Relaxed structures: P63mc GaN(10-10) on R-3c Al2O3(01-12)

3 cells of GaN(10-10) on 2 of Al2O3(01-12), with [0001] along [01-1-1]; the film is strained by −0.5% and −1.3% in the plane and +0.6% along its normal. The learned potential PET-MAD placed the film on the substrate, for up to three pairs of terminations. DFT then relaxed up to 6 Å on each side of the interface, with the rest of the substrate held and the rest of the film rigid, and the same atoms of each slab alone.

The interface (40 Al, 42 Ga, 42 N and 60 O atoms), relaxed in r2SCAN+rVV10:
184
Lattice="0 5.1145 0 -9.4981 0 0 0 0 50.4" pbc="T T F"
O -6.357 1.017 7.493
O -1.608 1.017 7.493
O -5.515 3.575 7.495
O -0.766 3.575 7.495
Al -4.884 0.123 7.902
Al -0.135 0.123 7.902
Al -6.988 2.68 7.902
Al -2.239 2.68 7.902
O -8.568 1.597 8.408
O -3.819 1.597 8.408
O -8.053 4.154 8.408
O -3.304 4.154 8.408
Al -7.141 0.474 9.183
Al -2.392 0.474 9.183
Al -9.48 3.032 9.184
Al -4.731 3.032 9.184
O -6.388 2.291 9.632
O -1.639 2.291 9.632
O -5.484 4.849 9.633
O -0.735 4.849 9.633
O -7.86 0.562 10.909
O -3.111 0.562 10.909
O -8.762 3.118 10.91
O -4.013 3.118 10.91
Al -7.122 2.348 11.295
Al -2.373 2.348 11.295
Al -4.75 4.905 11.296
Al -0.001 4.905 11.296
O -5.669 1.233 12.003
O -0.92 1.233 12.003
O -6.203 3.791 12.003
O -1.454 3.791 12.003
Al -7.124 0.119 12.711
Al -2.375 0.119 12.711
Al -4.749 2.676 12.711
Al 0 2.676 12.711
O -7.851 1.909 13.066
O -3.102 1.909 13.066
O -8.771 4.466 13.066
O -4.022 4.466 13.066
O -6.396 0.206 14.411
O -1.647 0.206 14.411
O -5.476 2.763 14.411
O -0.727 2.763 14.411
Al -7.124 1.996 14.767
Al -2.375 1.996 14.767
Al -4.749 4.553 14.767
Al 0 4.553 14.767
O -8.578 0.881 15.475
O -3.829 0.881 15.475
O -8.044 3.438 15.475
O -3.295 3.438 15.475
Al -4.749 2.323 16.183
Al 0 2.323 16.183
Al -7.124 4.881 16.183
Al -2.375 4.881 16.183
O -6.396 1.556 16.538
O -1.647 1.556 16.538
O -5.476 4.114 16.538
O -0.727 4.114 16.538
O -8.771 2.411 17.883
O -4.022 2.411 17.883
O -7.851 4.968 17.883
O -3.102 4.968 17.883
Al -7.124 1.643 18.238
Al -2.375 1.643 18.238
Al -4.749 4.201 18.238
Al 0 4.201 18.238
O -5.675 0.526 18.947
O -0.915 0.533 18.936
O -6.207 3.084 18.933
O -1.447 3.079 18.931
Al -2.372 4.517 19.613
Al -9.496 1.971 19.68
Al -4.767 1.967 19.658
Al -7.129 4.531 19.651
O -3.108 1.207 20.013
O -8.755 3.755 20.046
O -4.014 3.751 20.009
O -7.857 1.202 20.075
O -1.611 4.564 21.248
O -6.412 4.54 21.313
O -5.489 2.069 21.355
O -0.712 2.07 21.38
Al -2.373 1.331 21.685
Al -4.767 3.784 21.701
Al -7.137 1.347 21.813
Al -9.466 3.815 21.766
O -3.876 0.111 22.416
O -3.321 2.727 22.48
O -8.611 0.168 22.614
O -8.066 2.766 22.627
Al -2.356 4.233 22.865
Al -7.006 4.243 23.014
O -1.776 0.74 23.312
Al -4.746 1.542 23.29
O -6.329 0.741 23.381
Al -0.213 1.556 23.386
O -0.874 3.408 23.506
O -5.458 3.37 23.596
N -4.101 1.57 25.181
Ga -4.256 3.459 25.341
N -0.691 1.599 25.391
Ga -0.858 3.476 25.43
N -7.227 1.662 25.7
Ga -7.234 3.434 25.836
Ga -2.43 0.994 26
N -2.552 4.151 26.076
Ga -5.6 1.007 26.29
Ga -8.779 0.999 26.439
N -8.857 4.2 26.375
N -5.623 4.208 26.408
N -2.471 1.587 27.986
Ga -2.5 3.529 28.035
N -5.591 1.609 28.179
Ga -8.841 3.527 28.232
Ga -5.607 3.532 28.232
N -8.82 1.611 28.272
Ga -4.004 0.995 29.042
N -0.954 4.164 29.049
Ga -7.193 0.995 29.078
Ga -0.944 0.993 29.054
N -7.223 4.169 29.082
N -4.01 4.168 29.069
N -7.219 1.604 30.905
N -4.053 1.604 30.905
N -0.887 1.604 30.905
Ga -7.219 3.543 30.909
Ga -4.053 3.543 30.909
Ga -0.887 3.543 30.909
Ga -8.802 0.986 31.838
Ga -5.636 0.986 31.838
Ga -2.47 0.986 31.838
N -8.802 4.162 31.841
N -5.636 4.162 31.841
N -2.47 4.162 31.841
N -8.802 1.604 33.679
N -5.636 1.604 33.679
N -2.47 1.604 33.679
Ga -8.802 3.543 33.682
Ga -5.636 3.543 33.682
Ga -2.47 3.543 33.682
Ga -7.219 0.986 34.611
Ga -4.053 0.986 34.611
Ga -0.887 0.986 34.611
N -7.219 4.162 34.615
N -4.053 4.162 34.615
N -0.887 4.162 34.615
N -7.219 1.604 36.452
N -4.053 1.604 36.452
N -0.887 1.604 36.452
Ga -7.219 3.543 36.456
Ga -4.053 3.543 36.456
Ga -0.887 3.543 36.456
Ga -8.802 0.986 37.384
Ga -5.636 0.986 37.384
Ga -2.47 0.986 37.384
N -8.802 4.162 37.388
N -5.636 4.162 37.388
N -2.47 4.162 37.388
N -8.804 1.612 39.224
N -5.638 1.612 39.224
N -2.472 1.612 39.224
Ga -8.801 3.557 39.239
Ga -5.635 3.557 39.239
Ga -2.469 3.557 39.239
Ga -7.22 0.967 40.102
Ga -4.054 0.967 40.102
Ga -0.888 0.967 40.102
N -7.218 4.154 40.162
N -4.052 4.154 40.162
N -0.886 4.154 40.162
N -7.22 1.622 41.998
N -4.054 1.622 41.998
N -0.888 1.622 41.998
Ga -7.217 3.554 42.082
Ga -4.051 3.554 42.082
Ga -0.885 3.554 42.082
Ga -8.803 0.817 42.639
Ga -5.637 0.817 42.639
Ga -2.471 0.817 42.639
N -8.801 4.145 42.917
N -5.635 4.145 42.917
N -2.469 4.145 42.917

The strained slab of P63mc GaN(10-10) alone (42 Ga and 42 N atoms), relaxed in r2SCAN+rVV10:
84
Lattice="0 5.1145 0 -9.4981 0 0 0 0 30.72" pbc="T T F"
N -7.23 1.61 6.597
N -4.064 1.61 6.597
N -0.898 1.61 6.597
Ga -7.23 3.398 6.855
Ga -4.064 3.398 6.855
Ga -0.898 3.398 6.855
Ga -8.813 1.016 7.42
Ga -5.647 1.016 7.42
Ga -2.481 1.016 7.42
N -8.813 4.199 7.509
N -5.647 4.199 7.509
N -2.481 4.199 7.509
N -8.813 1.614 9.35
N -5.647 1.614 9.35
N -2.481 1.614 9.35
Ga -8.813 3.54 9.399
Ga -5.647 3.54 9.399
Ga -2.481 3.54 9.399
Ga -7.23 1.013 10.266
Ga -4.064 1.013 10.266
Ga -0.898 1.013 10.266
N -7.23 4.184 10.284
N -4.064 4.184 10.284
N -0.898 4.184 10.284
N -7.23 1.619 12.12
N -4.064 1.619 12.12
N -0.898 1.619 12.12
Ga -7.23 3.558 12.123
Ga -4.064 3.558 12.123
Ga -0.898 3.558 12.123
Ga -8.813 1 13.052
Ga -5.647 1 13.052
Ga -2.481 1 13.052
N -8.813 4.176 13.056
N -5.647 4.176 13.056
N -2.481 4.176 13.056
N -8.813 1.619 14.893
N -5.647 1.619 14.893
N -2.481 1.619 14.893
Ga -8.813 3.558 14.896
Ga -5.647 3.558 14.896
Ga -2.481 3.558 14.896
Ga -7.23 1 15.825
Ga -4.064 1 15.825
Ga -0.898 1 15.825
N -7.23 4.176 15.829
N -4.064 4.176 15.829
N -0.898 4.176 15.829
N -7.23 1.619 17.666
N -4.064 1.619 17.666
N -0.898 1.619 17.666
Ga -7.23 3.558 17.67
Ga -4.064 3.558 17.67
Ga -0.898 3.558 17.67
Ga -8.813 1 18.599
Ga -5.647 1 18.599
Ga -2.481 1 18.599
N -8.813 4.176 18.602
N -5.647 4.176 18.602
N -2.481 4.176 18.602
N -8.815 1.626 20.438
N -5.649 1.626 20.438
N -2.482 1.626 20.438
Ga -8.812 3.571 20.453
Ga -5.646 3.571 20.453
Ga -2.479 3.571 20.453
Ga -7.231 0.981 21.317
Ga -4.065 0.981 21.317
Ga -0.899 0.981 21.317
N -7.229 4.168 21.377
N -4.063 4.168 21.377
N -0.897 4.168 21.377
N -7.23 1.636 23.212
N -4.064 1.636 23.212
N -0.898 1.636 23.212
Ga -7.228 3.568 23.296
Ga -4.062 3.568 23.296
Ga -0.895 3.568 23.296
Ga -8.814 0.831 23.853
Ga -5.648 0.831 23.853
Ga -2.482 0.831 23.853
N -8.812 4.159 24.131
N -5.646 4.159 24.131
N -2.48 4.159 24.131
